Relaxed structures from a DFT study of an adlayer of atomic Cl on Ni/Si-terminated NiSi(010) (axes b < a < c)

They can include metastable forms and reference structures, such as a clean host or a free molecule. Learned potentials proposed many of the starting structures, and made any amorphous part.

A slab (Cl13Ni40Si40), relaxed in rev-vdW-DF2 with the first 32 atoms held:
93
Lattice="11.2008 0 0 -5.6004 10.3126 0 0 0 22.5" pbc="T T F"
Ni 1.742 0.04 6
Ni 7.342 0.04 6
Si -0.473 0.931 6
Si 5.128 0.931 6
Ni 1.058 2.618 6
Ni 6.659 2.618 6
Si 3.273 3.509 6
Si 8.873 3.509 6
Ni 1.742 5.196 6
Ni 7.343 5.196 6
Si -0.473 6.087 6
Si 5.128 6.087 6
Ni 1.058 7.774 6
Ni 6.659 7.774 6
Si -2.328 8.666 6
Si 3.273 8.666 6
Si 2.328 1.647 7.682
Si 7.928 1.647 7.682
Ni -1.058 2.538 7.682
Ni 4.542 2.538 7.682
Si 0.473 4.225 7.682
Si 6.073 4.225 7.682
Ni -1.742 5.117 7.682
Ni 3.858 5.117 7.682
Si -3.273 6.803 7.682
Si 2.328 6.803 7.682
Ni -1.058 7.695 7.682
Ni 4.542 7.695 7.682
Si 0.473 9.382 7.682
Si 6.073 9.382 7.682
Ni -1.742 10.273 7.682
Ni 3.858 10.273 7.682
Ni 7.357 0.056 9.311
Ni 1.046 2.613 9.349
Ni 1.745 0.042 9.368
Si 5.11 0.936 9.369
Si -0.487 0.951 9.363
Ni 6.645 2.644 9.373
Si 3.276 3.474 9.351
Si 8.901 3.566 9.384
Ni 1.738 5.177 9.353
Ni 7.351 5.23 9.356
Si -0.502 6.106 9.377
Si 5.107 6.098 9.362
Ni 1.064 7.794 9.356
Ni 6.658 7.774 9.365
Si -2.331 8.69 9.354
Si 3.291 8.67 9.354
Si 7.989 1.649 10.94
Si 2.395 6.788 10.936
Si 2.342 1.645 11.038
Si 0.429 4.223 10.985
Si 6.015 4.277 10.985
Ni 3.843 5.032 11.047
Ni -1.062 7.74 10.993
Si 6.031 9.362 11.008
Si 0.478 9.464 10.999
Ni 3.896 10.244 11.026
Ni 4.519 2.487 11.096
Ni -1.119 2.566 11.125
Si -3.285 6.842 11.102
Ni 4.51 7.657 11.114
Ni -1.706 5.218 11.222
Ni -1.696 10.252 11.158
Ni 6.738 2.72 12.443
Ni 1.175 7.873 12.422
Ni 1.585 0.135 12.514
Ni 7.48 0.074 12.514
Ni 1.002 2.67 12.501
Ni 1.794 5.238 12.471
Si 5.343 0.94 12.701
Si 3.142 3.413 12.713
Ni 7.155 5.259 12.684
Si 4.977 6.07 12.73
Si -0.309 6.192 12.734
Ni 6.599 7.807 12.652
Si 8.867 3.677 12.781
Si 3.469 8.728 12.839
Si -2.489 8.783 12.789
Si 10.595 1.086 12.894
Cl 8.676 1.042 14.226
Cl -1.176 7.593 14.287
Cl 6.299 3.601 14.384
Cl 5.002 9.007 14.373
Cl 0.844 5.266 14.511
Cl 7.238 6.646 14.534
Cl 1.974 8.316 14.51
Cl 4.119 6.01 14.621
Cl -3.164 9.909 14.63
Cl 5.354 0.471 14.737
Cl 0.377 1.956 14.688
Cl 3.359 2.957 14.721
Cl -1.889 4.029 14.787

A slab (Cl14Ni40Si40), relaxed in rev-vdW-DF2 with the first 32 atoms held:
94
Lattice="11.2008 0 0 -5.6004 10.3126 0 0 0 22.5" pbc="T T F"
Ni 1.742 0.04 6
Ni 7.342 0.04 6
Si -0.473 0.931 6
Si 5.128 0.931 6
Ni 1.058 2.618 6
Ni 6.659 2.618 6
Si 3.273 3.509 6
Si 8.873 3.509 6
Ni 1.742 5.196 6
Ni 7.343 5.196 6
Si -0.473 6.087 6
Si 5.128 6.087 6
Ni 1.058 7.774 6
Ni 6.659 7.774 6
Si -2.328 8.666 6
Si 3.273 8.666 6
Si 2.328 1.647 7.682
Si 7.928 1.647 7.682
Ni -1.058 2.538 7.682
Ni 4.542 2.538 7.682
Si 0.473 4.225 7.682
Si 6.073 4.225 7.682
Ni -1.742 5.117 7.682
Ni 3.858 5.117 7.682
Si -3.273 6.803 7.682
Si 2.328 6.803 7.682
Ni -1.058 7.695 7.682
Ni 4.542 7.695 7.682
Si 0.473 9.382 7.682
Si 6.073 9.382 7.682
Ni -1.742 10.273 7.682
Ni 3.858 10.273 7.682
Ni 1.772 0.072 9.35
Si -0.441 0.893 9.339
Si 3.25 3.488 9.342
Ni 1.711 5.206 9.317
Si -0.48 6.084 9.338
Ni 1.075 7.791 9.347
Ni 6.646 7.804 9.323
Si 3.263 8.695 9.322
Ni 7.319 0.044 9.374
Si 5.079 0.975 9.391
Ni 1.075 2.603 9.374
Ni 6.666 2.633 9.407
Si 8.885 3.536 9.358
Ni 7.332 5.217 9.42
Si 5.127 6.097 9.352
Si -2.332 8.705 9.356
Si 8.078 1.603 10.948
Ni 3.774 5.087 10.914
Ni -1.086 7.649 10.909
Ni 4.549 7.725 10.914
Ni -0.952 2.472 11.01
Si 0.453 4.235 10.974
Si 2.362 6.839 11.023
Si -3.219 6.868 10.961
Si 0.364 9.381 11.007
Ni 4.488 2.62 11.144
Si 5.991 4.374 11.078
Ni -1.753 5.101 11.1
Si -4.999 9.418 11.073
Ni 3.993 10.202 11.1
Ni -1.752 10.301 11.112
Si 2.284 1.588 11.162
Ni 7.384 0.075 12.428
Ni 6.826 2.769 12.362
Si 5.359 1.081 12.542
Ni 1.654 5.311 12.523
Ni 0.926 7.819 12.522
Ni 6.666 7.774 12.499
Si 9.03 3.329 12.644
Si 3.14 8.555 12.596
Si -0.437 0.968 12.748
Ni 1.048 2.733 12.65
Si 3.199 3.683 12.684
Si -0.68 6.21 12.753
Ni -3.867 10.292 12.945
Cl 5.866 5.837 13.092
Ni 7.831 4.813 13.534
Cl -2.252 6.734 14.277
Cl 0.379 5.008 14.375
Cl 6.273 8.878 14.401
Si -1.947 9.528 14.364
Cl 9.532 0.998 14.5
Cl 3.416 7.792 14.527
Cl 3.806 4.14 14.636
Cl 0.165 8.605 14.573
Cl 4.737 1.191 14.669
Cl 1.514 1.75 14.654
Si 7.739 4.194 15.72
Cl 7.067 2.356 16.39
Cl -2.383 9.33 16.398
Cl 6.467 5.612 16.57
Cl -1.677 4.393 16.764

A slab (Cl14Ni40Si40), relaxed in rev-vdW-DF2 with the first 32 atoms held:
94
Lattice="11.2008 0 0 -5.6004 10.3126 0 0 0 22.5" pbc="T T F"
Ni 1.742 0.04 6
Ni 7.342 0.04 6
Si -0.473 0.931 6
Si 5.128 0.931 6
Ni 1.058 2.618 6
Ni 6.659 2.618 6
Si 3.273 3.509 6
Si 8.873 3.509 6
Ni 1.742 5.196 6
Ni 7.343 5.196 6
Si -0.473 6.087 6
Si 5.128 6.087 6
Ni 1.058 7.774 6
Ni 6.659 7.774 6
Si -2.328 8.666 6
Si 3.273 8.666 6
Si 2.328 1.647 7.682
Si 7.928 1.647 7.682
Ni -1.058 2.538 7.682
Ni 4.542 2.538 7.682
Si 0.473 4.225 7.682
Si 6.073 4.225 7.682
Ni -1.742 5.117 7.682
Ni 3.858 5.117 7.682
Si -3.273 6.803 7.682
Si 2.328 6.803 7.682
Ni -1.058 7.695 7.682
Ni 4.542 7.695 7.682
Si 0.473 9.382 7.682
Si 6.073 9.382 7.682
Ni -1.742 10.273 7.682
Ni 3.858 10.273 7.682
Ni 7.33 0.05 9.326
Si 5.159 0.939 9.332
Si -0.402 0.958 9.279
Si 3.274 3.545 9.338
Si 5.15 6.087 9.34
Ni 1.009 7.757 9.314
Ni 6.686 7.791 9.342
Si 3.199 8.628 9.286
Ni 1.774 0.059 9.434
Ni 1.077 2.647 9.354
Ni 6.671 2.674 9.389
Si 8.855 3.516 9.353
Ni 1.695 5.212 9.381
Ni 7.344 5.229 9.399
Si -0.52 6.085 9.366
Si -2.321 8.668 9.368
Ni 3.877 10.268 10.741
Ni 4.45 7.656 10.83
Si 7.946 1.627 11.031
Si 2.431 1.724 11.042
Ni 4.609 2.605 10.997
Si 0.415 4.188 11.034
Ni 3.839 5.123 10.981
Ni -1.084 2.508 11.054
Ni -1.764 5.096 11.079
Si 2.316 6.878 11.075
Ni -1.095 7.718 11.06
Si 6.077 9.221 11.078
Si 0.605 9.251 11.078
Ni -1.638 10.297 11.083
Si 6.062 4.489 11.199
Si -3.332 6.836 11.159
Si -0.404 0.812 12.432
Si 5.495 0.946 12.409
Ni 1.755 0.107 12.493
Ni 6.68 2.829 12.493
Ni 1.693 5.236 12.541
Si 3.265 3.583 12.602
Si -0.445 6.198 12.639
Ni 1.956 10.219 12.554
Ni 1.083 2.62 12.667
Si 8.809 3.439 12.728
Si -2.228 8.809 12.747
Ni 1.09 7.774 12.759
Ni 7.455 5.306 12.93
Cl 4.738 7.291 13.016
Ni -4.248 7.868 12.951
Cl 3.858 10.191 13.844
Cl -1.819 5.97 14.306
Cl 6.254 1.355 14.411
Cl 0.93 4.173 14.375
Cl 3.967 3.269 14.509
Cl 1.579 0.893 14.565
Cl 9.289 2.871 14.675
Cl -1.303 9.13 14.842
Si 6.312 5.799 15.024
Si 0.89 8.076 14.977
Cl -4.253 7.852 15.373
Cl 4.398 6.041 15.854
Cl 1.887 9.392 16.247
Cl 0.44 6.647 16.419
Cl 7.239 4.74 16.562

A slab (Cl14Ni40Si40), relaxed in rev-vdW-DF2 with the first 32 atoms held:
94
Lattice="11.2008 0 0 -5.6004 10.3126 0 0 0 22.5" pbc="T T F"
Ni 1.742 0.04 6
Ni 7.342 0.04 6
Si -0.473 0.931 6
Si 5.128 0.931 6
Ni 1.058 2.618 6
Ni 6.659 2.618 6
Si 3.273 3.509 6
Si 8.873 3.509 6
Ni 1.742 5.196 6
Ni 7.343 5.196 6
Si -0.473 6.087 6
Si 5.128 6.087 6
Ni 1.058 7.774 6
Ni 6.659 7.774 6
Si -2.328 8.666 6
Si 3.273 8.666 6
Si 2.328 1.647 7.682
Si 7.928 1.647 7.682
Ni -1.058 2.538 7.682
Ni 4.542 2.538 7.682
Si 0.473 4.225 7.682
Si 6.073 4.225 7.682
Ni -1.742 5.117 7.682
Ni 3.858 5.117 7.682
Si -3.273 6.803 7.682
Si 2.328 6.803 7.682
Ni -1.058 7.695 7.682
Ni 4.542 7.695 7.682
Si 0.473 9.382 7.682
Si 6.073 9.382 7.682
Ni -1.742 10.273 7.682
Ni 3.858 10.273 7.682
Si -0.378 6.11 9.244
Ni 1.083 2.638 9.31
Ni 6.676 2.608 9.297
Si 8.853 3.449 9.333
Si 5.12 6.064 9.349
Ni 1.055 7.822 9.34
Ni 6.621 7.795 9.327
Si -2.347 8.723 9.336
Si 3.256 8.663 9.335
Ni 1.746 0.097 9.38
Ni 7.335 0.075 9.397
Si -0.517 1.017 9.361
Si 5.063 1.013 9.414
Ni 1.752 5.164 9.449
Ni 7.289 5.184 9.381
Si 3.38 3.507 9.471
Ni -1.738 5.116 10.665
Si 5.988 9.433 10.908
Si 2.298 1.766 11.041
Si 0.185 3.886 11.047
Si 2.356 6.809 11
Si -3.268 6.861 10.97
Ni -1.093 7.732 10.977
Si 0.418 9.454 11.016
Ni 3.853 10.244 11.034
Si 8.1 1.827 11.096
Si 5.987 3.905 11.077
Ni 3.968 5.124 11.059
Ni 4.52 7.663 11.07
Ni 3.892 0.066 11.198
Ni 7.545 5.028 12.23
Si -0.431 6.025 12.325
Si -0.657 1.239 12.432
Ni 1.576 5.106 12.372
Ni 1.641 0.141 12.517
Ni 7.43 0.111 12.49
Si 5.563 6.06 12.535
Ni 0.997 7.813 12.472
Ni 6.679 8.002 12.478
Si -2.376 8.719 12.644
Ni -1.736 3.212 12.653
Si 3.166 8.606 12.675
Ni 0.956 2.627 12.805
Ni 6.946 2.658 12.779
Si 5.348 1.05 12.864
Ni 3.358 1.848 13.093
Cl 3.389 4.1 13.15
Cl -2.025 5.388 13.746
Cl -4.922 9.392 14.249
Cl 0.955 6.313 14.338
Cl 0.642 10.099 14.484
Cl 5.548 5.861 14.618
Cl -1.894 8.295 14.616
Cl 3.458 8.162 14.673
Si 8.969 2.655 14.842
Cl 6.866 2.947 15.106
Cl 1.11 2.706 15.203
Si 3.116 1.867 15.337
Cl 9.338 0.793 15.625
Cl -1.59 3.889 16.404
Cl 4.007 3.354 16.49
Cl 2.905 0.34 16.709

A slab (Cl14Ni40Si40), relaxed in rev-vdW-DF2 with the first 32 atoms held:
94
Lattice="11.2008 0 0 -5.6004 10.3126 0 0 0 22.5" pbc="T T F"
Ni 1.742 0.04 6
Ni 7.342 0.04 6
Si -0.473 0.931 6
Si 5.128 0.931 6
Ni 1.058 2.618 6
Ni 6.659 2.618 6
Si 3.273 3.509 6
Si 8.873 3.509 6
Ni 1.742 5.196 6
Ni 7.343 5.196 6
Si -0.473 6.087 6
Si 5.128 6.087 6
Ni 1.058 7.774 6
Ni 6.659 7.774 6
Si -2.328 8.666 6
Si 3.273 8.666 6
Si 2.328 1.647 7.682
Si 7.928 1.647 7.682
Ni -1.058 2.538 7.682
Ni 4.542 2.538 7.682
Si 0.473 4.225 7.682
Si 6.073 4.225 7.682
Ni -1.742 5.117 7.682
Ni 3.858 5.117 7.682
Si -3.273 6.803 7.682
Si 2.328 6.803 7.682
Ni -1.058 7.695 7.682
Ni 4.542 7.695 7.682
Si 0.473 9.382 7.682
Si 6.073 9.382 7.682
Ni -1.742 10.273 7.682
Ni 3.858 10.273 7.682
Ni 7.334 0.078 9.346
Si 5.125 0.968 9.339
Si 3.281 3.517 9.335
Si 5.206 6.055 9.311
Ni 6.696 7.788 9.35
Si -2.354 8.651 9.338
Si 3.253 8.711 9.297
Ni 1.736 0.068 9.352
Si -0.495 0.949 9.377
Ni 1.034 2.64 9.351
Ni 6.66 2.659 9.381
Si 8.901 3.501 9.385
Ni 1.711 5.189 9.381
Ni 7.38 5.186 9.355
Si -0.51 6.092 9.37
Ni 1.053 7.779 9.395
Ni 4.608 7.706 10.775
Ni 3.935 5.05 10.923
Si 2.51 6.793 10.932
Si 2.366 1.735 10.984
Si 7.896 1.687 11.047
Si 0.39 4.212 11.041
Si 0.373 9.44 10.964
Si 6.076 9.421 11.048
Ni -1.783 10.291 10.999
Ni 4.541 2.552 11.078
Ni -1.747 5.096 11.102
Ni -1.146 7.69 11.07
Ni 3.863 10.269 11.068
Ni -1.15 2.521 11.187
Si 6.118 4.377 11.178
Si -3.399 6.641 11.167
Ni 1.124 7.843 12.304
Ni 1.763 5.27 12.422
Ni 7.354 0.051 12.532
Ni 1.745 0.227 12.545
Si -2.602 8.671 12.503
Si 5.179 0.842 12.631
Ni 1.095 2.705 12.594
Si -0.357 6.185 12.629
Ni 6.522 7.723 12.593
Si 3.258 8.591 12.558
Si -0.432 0.89 12.721
Ni 6.605 2.704 12.669
Si 3.309 3.712 12.751
Si 8.856 3.67 12.902
Ni 7.282 5.234 13.027
Cl 4.656 7.444 13.738
Cl 7.702 1.499 14.242
Cl 4.842 3.552 14.243
Cl 2.082 1.702 14.337
Cl 1.837 8.562 14.409
Cl -3.265 8.514 14.545
Cl 4.802 0.22 14.58
Cl -1.081 3.519 14.582
Cl 2.246 5.135 14.59
Cl -0.779 6.565 14.6
Cl 10.465 0.23 14.682
Si 7.176 5.293 15.614
Cl 5.421 6.186 16.36
Cl 7.063 3.422 16.564
Cl -2.651 6.214 16.913

A slab (Cl14Ni40Si40), relaxed in rev-vdW-DF2 with the first 32 atoms held:
94
Lattice="11.2008 0 0 -5.6004 10.3126 0 0 0 22.5" pbc="T T F"
Ni 1.742 0.04 6
Ni 7.342 0.04 6
Si -0.473 0.931 6
Si 5.128 0.931 6
Ni 1.058 2.618 6
Ni 6.659 2.618 6
Si 3.273 3.509 6
Si 8.873 3.509 6
Ni 1.742 5.196 6
Ni 7.343 5.196 6
Si -0.473 6.087 6
Si 5.128 6.087 6
Ni 1.058 7.774 6
Ni 6.659 7.774 6
Si -2.328 8.666 6
Si 3.273 8.666 6
Si 2.328 1.647 7.682
Si 7.928 1.647 7.682
Ni -1.058 2.538 7.682
Ni 4.542 2.538 7.682
Si 0.473 4.225 7.682
Si 6.073 4.225 7.682
Ni -1.742 5.117 7.682
Ni 3.858 5.117 7.682
Si -3.273 6.803 7.682
Si 2.328 6.803 7.682
Ni -1.058 7.695 7.682
Ni 4.542 7.695 7.682
Si 0.473 9.382 7.682
Si 6.073 9.382 7.682
Ni -1.742 10.273 7.682
Ni 3.858 10.273 7.682
Ni 7.331 0.001 9.326
Si -0.421 0.968 9.267
Ni 1.083 2.643 9.344
Si 8.851 3.551 9.328
Ni 1.764 5.21 9.312
Ni 7.336 5.239 9.298
Ni 1.774 0.03 9.378
Si 5.13 0.928 9.384
Ni 6.642 2.659 9.387
Si 3.294 3.549 9.355
Si -0.522 6.115 9.396
Si 5.045 6.164 9.424
Ni 1.034 7.758 9.364
Ni 6.67 7.774 9.381
Si 3.254 8.548 9.384
Si -2.254 8.672 9.425
Ni 3.841 10.237 10.752
Si 8.002 1.615 10.919
Si 5.939 9.354 10.928
Si 2.382 1.693 11.021
Ni -1.051 2.589 10.969
Ni 4.534 2.593 11.019
Si 0.497 4.263 10.958
Si 6.045 4.357 10.972
Si -3.217 6.743 10.993
Ni -1.691 5.082 11.121
Si 2.255 6.764 11.076
Si 0.516 9.357 11.074
Ni 3.953 0.005 11.195
Ni 3.884 5.121 11.213
Ni -1.079 7.652 11.224
Ni 4.409 7.661 11.336
Ni 6.699 2.653 12.312
Ni 1.647 0.065 12.444
Si -0.416 0.983 12.37
Ni 6.783 7.886 12.44
Ni 7.527 0.016 12.578
Ni 1.049 2.667 12.577
Ni 1.71 5.17 12.616
Ni 7.361 5.213 12.624
Ni 1.005 7.764 12.629
Si 8.828 3.385 12.677
Si 5.24 1.032 12.793
Si 3.21 3.45 12.803
Si -2.295 8.858 12.815
Si 5.315 6.232 12.963
Si 3.103 8.342 13.1
Si -0.835 6.378 13.172
Cl 9.414 0.372 13.882
Cl 0.053 4.609 14.016
Cl 6.14 3.757 14.117
Cl -4.858 9.16 14.193
Cl 3.808 1.875 14.314
Cl -2.608 6.195 14.425
Cl 6.371 0.319 14.574
Cl 3.014 4.813 14.569
Cl 0.854 1.919 14.756
Cl 8.978 3.067 14.768
Cl 0.348 7.387 14.788
Cl -1.961 9.207 14.852
Cl 5.544 6.399 15.091
Cl 3.186 8.166 15.196

A slab (Cl14Ni40Si40), relaxed in rev-vdW-DF2 with the first 32 atoms held:
94
Lattice="11.2008 0 0 -5.6004 10.3126 0 0 0 22.5" pbc="T T F"
Ni 1.742 0.04 6
Ni 7.342 0.04 6
Si -0.473 0.931 6
Si 5.128 0.931 6
Ni 1.058 2.618 6
Ni 6.659 2.618 6
Si 3.273 3.509 6
Si 8.873 3.509 6
Ni 1.742 5.196 6
Ni 7.343 5.196 6
Si -0.473 6.087 6
Si 5.128 6.087 6
Ni 1.058 7.774 6
Ni 6.659 7.774 6
Si -2.328 8.666 6
Si 3.273 8.666 6
Si 2.328 1.647 7.682
Si 7.928 1.647 7.682
Ni -1.058 2.538 7.682
Ni 4.542 2.538 7.682
Si 0.473 4.225 7.682
Si 6.073 4.225 7.682
Ni -1.742 5.117 7.682
Ni 3.858 5.117 7.682
Si -3.273 6.803 7.682
Si 2.328 6.803 7.682
Ni -1.058 7.695 7.682
Ni 4.542 7.695 7.682
Si 0.473 9.382 7.682
Si 6.073 9.382 7.682
Ni -1.742 10.273 7.682
Ni 3.858 10.273 7.682
Si -0.336 6.105 9.192
Ni 7.362 0.033 9.338
Ni 1.032 2.646 9.326
Ni 1.78 5.217 9.346
Si -2.376 8.736 9.29
Ni 1.716 0.098 9.361
Si 5.125 0.928 9.354
Si -0.538 0.997 9.392
Ni 6.643 2.608 9.356
Si 8.835 3.399 9.359
Si 3.32 3.589 9.406
Ni 7.298 5.169 9.378
Ni 1.137 7.793 9.386
Ni 6.622 7.789 9.369
Si 3.296 8.664 9.361
Si 5.047 6.062 9.451
Ni -1.661 5.086 10.644
Ni -0.99 7.708 10.797
Si -3.128 6.809 10.87
Si 7.872 1.609 11.041
Si 2.349 1.748 10.961
Ni 4.489 2.498 10.97
Si 0.497 4.207 11.017
Si 5.937 4.24 11.019
Ni 4.502 7.657 11.035
Si 0.498 9.428 11.041
Si 5.956 9.431 10.954
Ni 3.926 0.009 11.108
Ni 3.842 10.266 11.114
Si 2.339 6.697 11.169
Ni -1.151 2.555 11.281
Ni 3.931 5.133 11.769
Ni 7.534 5.11 12.299
Si -0.536 6.056 12.323
Ni 6.82 7.861 12.317
Ni 1.739 0.107 12.402
Ni 6.511 2.631 12.5
Si -2.272 8.699 12.53
Ni 1.057 2.667 12.604
Ni 0.93 7.809 12.632
Si 3.106 8.702 12.65
Ni 7.314 0.123 12.674
Si -0.402 0.916 12.728
Si 5.159 0.861 12.874
Ni 1.516 5.216 12.868
Si 8.614 3.152 13.02
Si 5.548 6.208 13.041
Cl -2.082 5.692 13.832
Si 3.551 4.221 13.914
Cl 2.654 2.194 14.033
Cl -0.858 8.271 14.104
Cl 4.234 8.064 14.299
Cl -3.803 9.102 14.327
Cl 5.538 3.365 14.386
Cl 0.321 3.926 14.372
Cl 1.578 6.753 14.59
Cl 10.652 0.756 14.779
Cl 2.07 10.134 14.827
Cl 4.732 0.622 14.968
Cl 8.556 2.979 15.098
Cl 6.265 6.136 15.091
Cl 3.339 4.676 15.946

A slab (Cl16Ni40Si40), relaxed in rev-vdW-DF2 with the first 32 atoms held:
96
Lattice="11.2008 0 0 -5.6004 10.3126 0 0 0 22.5" pbc="T T F"
Ni 1.742 0.04 6
Ni 7.342 0.04 6
Si -0.473 0.931 6
Si 5.128 0.931 6
Ni 1.058 2.618 6
Ni 6.659 2.618 6
Si 3.273 3.509 6
Si 8.873 3.509 6
Ni 1.742 5.196 6
Ni 7.343 5.196 6
Si -0.473 6.087 6
Si 5.128 6.087 6
Ni 1.058 7.774 6
Ni 6.659 7.774 6
Si -2.328 8.666 6
Si 3.273 8.666 6
Si 2.328 1.647 7.682
Si 7.928 1.647 7.682
Ni -1.058 2.538 7.682
Ni 4.542 2.538 7.682
Si 0.473 4.225 7.682
Si 6.073 4.225 7.682
Ni -1.742 5.117 7.682
Ni 3.858 5.117 7.682
Si -3.273 6.803 7.682
Si 2.328 6.803 7.682
Ni -1.058 7.695 7.682
Ni 4.542 7.695 7.682
Si 0.473 9.382 7.682
Si 6.073 9.382 7.682
Ni -1.742 10.273 7.682
Ni 3.858 10.273 7.682
Ni 1.761 0.039 9.333
Ni 7.361 0.039 9.333
Ni 1.042 2.621 9.339
Ni 6.643 2.621 9.339
Ni 1.761 5.195 9.333
Ni 7.361 5.196 9.333
Ni 1.042 7.777 9.339
Ni 6.643 7.777 9.339
Si -0.527 0.97 9.404
Si 5.074 0.97 9.404
Si 3.33 3.547 9.406
Si 8.93 3.547 9.405
Si -0.527 6.126 9.404
Si 5.074 6.126 9.404
Si -2.271 8.703 9.406
Si 3.33 8.703 9.406
Si 2.38 1.657 10.909
Si 7.98 1.657 10.909
Si 0.427 4.237 10.912
Si 6.028 4.237 10.912
Si -3.22 6.813 10.909
Si 2.38 6.814 10.909
Si 0.427 9.394 10.912
Si 6.028 9.394 10.912
Ni -1.095 2.558 11.236
Ni 4.506 2.558 11.236
Ni -1.698 5.138 11.238
Ni 3.903 5.139 11.238
Ni -1.095 7.714 11.236
Ni 4.506 7.714 11.236
Ni -1.698 10.295 11.238
Ni 3.902 10.294 11.238
Ni 1.652 0.074 12.494
Ni 7.254 0.073 12.494
Ni 1.155 2.653 12.493
Ni 6.754 2.652 12.493
Ni 1.653 5.231 12.494
Ni 7.253 5.23 12.495
Ni 1.154 7.809 12.493
Ni 6.755 7.808 12.493
Si -0.539 1.08 12.97
Si 5.06 1.079 12.971
Si 3.35 3.659 12.971
Si 8.95 3.658 12.972
Si -0.54 6.235 12.971
Si 5.061 6.235 12.97
Si -2.251 8.815 12.971
Si 3.351 8.814 12.973
Cl 2.322 1.514 14.06
Cl 7.923 1.514 14.059
Cl 0.481 4.089 14.062
Cl 6.082 4.088 14.062
Cl -3.278 6.669 14.06
Cl 2.322 6.671 14.059
Cl 0.481 9.245 14.062
Cl 6.081 9.243 14.062
Cl -0.536 1.424 15.085
Cl 5.064 1.424 15.086
Cl 3.339 4.004 15.087
Cl 8.94 4.003 15.088
Cl -0.536 6.581 15.086
Cl 5.064 6.58 15.085
Cl -2.261 9.16 15.087
Cl 3.339 9.16 15.089

A slab (Cl16Ni40Si40), relaxed in rev-vdW-DF2 with the first 32 atoms held:
96
Lattice="11.2008 0 0 -5.6004 10.3126 0 0 0 22.5" pbc="T T F"
Ni 1.742 0.04 6
Ni 7.342 0.04 6
Si -0.473 0.931 6
Si 5.128 0.931 6
Ni 1.058 2.618 6
Ni 6.659 2.618 6
Si 3.273 3.509 6
Si 8.873 3.509 6
Ni 1.742 5.196 6
Ni 7.343 5.196 6
Si -0.473 6.087 6
Si 5.128 6.087 6
Ni 1.058 7.774 6
Ni 6.659 7.774 6
Si -2.328 8.666 6
Si 3.273 8.666 6
Si 2.328 1.647 7.682
Si 7.928 1.647 7.682
Ni -1.058 2.538 7.682
Ni 4.542 2.538 7.682
Si 0.473 4.225 7.682
Si 6.073 4.225 7.682
Ni -1.742 5.117 7.682
Ni 3.858 5.117 7.682
Si -3.273 6.803 7.682
Si 2.328 6.803 7.682
Ni -1.058 7.695 7.682
Ni 4.542 7.695 7.682
Si 0.473 9.382 7.682
Si 6.073 9.382 7.682
Ni -1.742 10.273 7.682
Ni 3.858 10.273 7.682
Si 3.227 3.503 9.302
Si 8.903 3.637 9.35
Ni 1.726 5.187 9.311
Si -0.424 6.015 9.337
Ni 6.618 7.787 9.314
Si -2.423 8.722 9.285
Si 3.253 8.661 9.292
Ni 7.332 0.049 9.358
Ni 1.673 0.07 9.446
Si 5.152 0.942 9.362
Si -0.464 0.96 9.395
Ni 1.054 2.658 9.371
Ni 6.697 2.663 9.357
Ni 7.325 5.282 9.433
Si 5.082 6.132 9.372
Ni 1.105 7.743 9.371
Ni -1.103 7.651 10.701
Si 8.184 1.771 10.886
Ni 4.496 2.52 10.851
Si 5.891 4.322 10.94
Ni 3.767 5.061 10.873
Si 0.346 9.279 10.929
Ni -1.755 10.227 10.921
Ni 3.878 10.175 10.935
Si 2.376 1.75 11.049
Ni -0.953 2.676 10.963
Ni 4.341 7.653 11.022
Ni -1.646 5.196 11.084
Si 6.081 9.087 11.133
Si 2.195 6.608 11.195
Si -3.206 7.071 11.172
Si 0.599 4.367 11.286
Ni 7.169 0.271 12.12
Ni 6.676 2.712 12.316
Ni 7.328 5.272 12.304
Ni 0.282 6.477 12.297
Si 2.723 8.734 12.337
Ni -3.834 10.299 12.376
Si 8.769 3.561 12.565
Ni 1.03 2.519 12.679
Ni 1.912 4.819 13.157
Ni -4.102 7.801 13.239
Cl -1.782 10.221 13.385
Cl -0.134 0.723 13.572
Cl 4.845 2.817 13.649
Si 5.786 0.877 13.702
Cl 3.918 5.801 14.04
Si 6.071 5.956 13.963
Cl -0.178 7.938 14.097
Cl 8.688 2.544 14.441
Cl 2.936 8.815 14.399
Si 0.731 5.897 14.633
Si -2.436 7.386 14.683
Si 1.72 3.266 14.812
Si -4.785 9.266 14.804
Cl -1.396 5.327 15.066
Cl 6.042 0.617 15.737
Cl 2.046 0.279 15.873
Cl 6.498 5.199 15.864
Cl 0.178 2.969 16.201
Cl 3.268 3.325 16.222
Cl 5.226 8.731 16.431
Cl 1.364 6.484 16.517
Cl -2.268 7.801 16.72
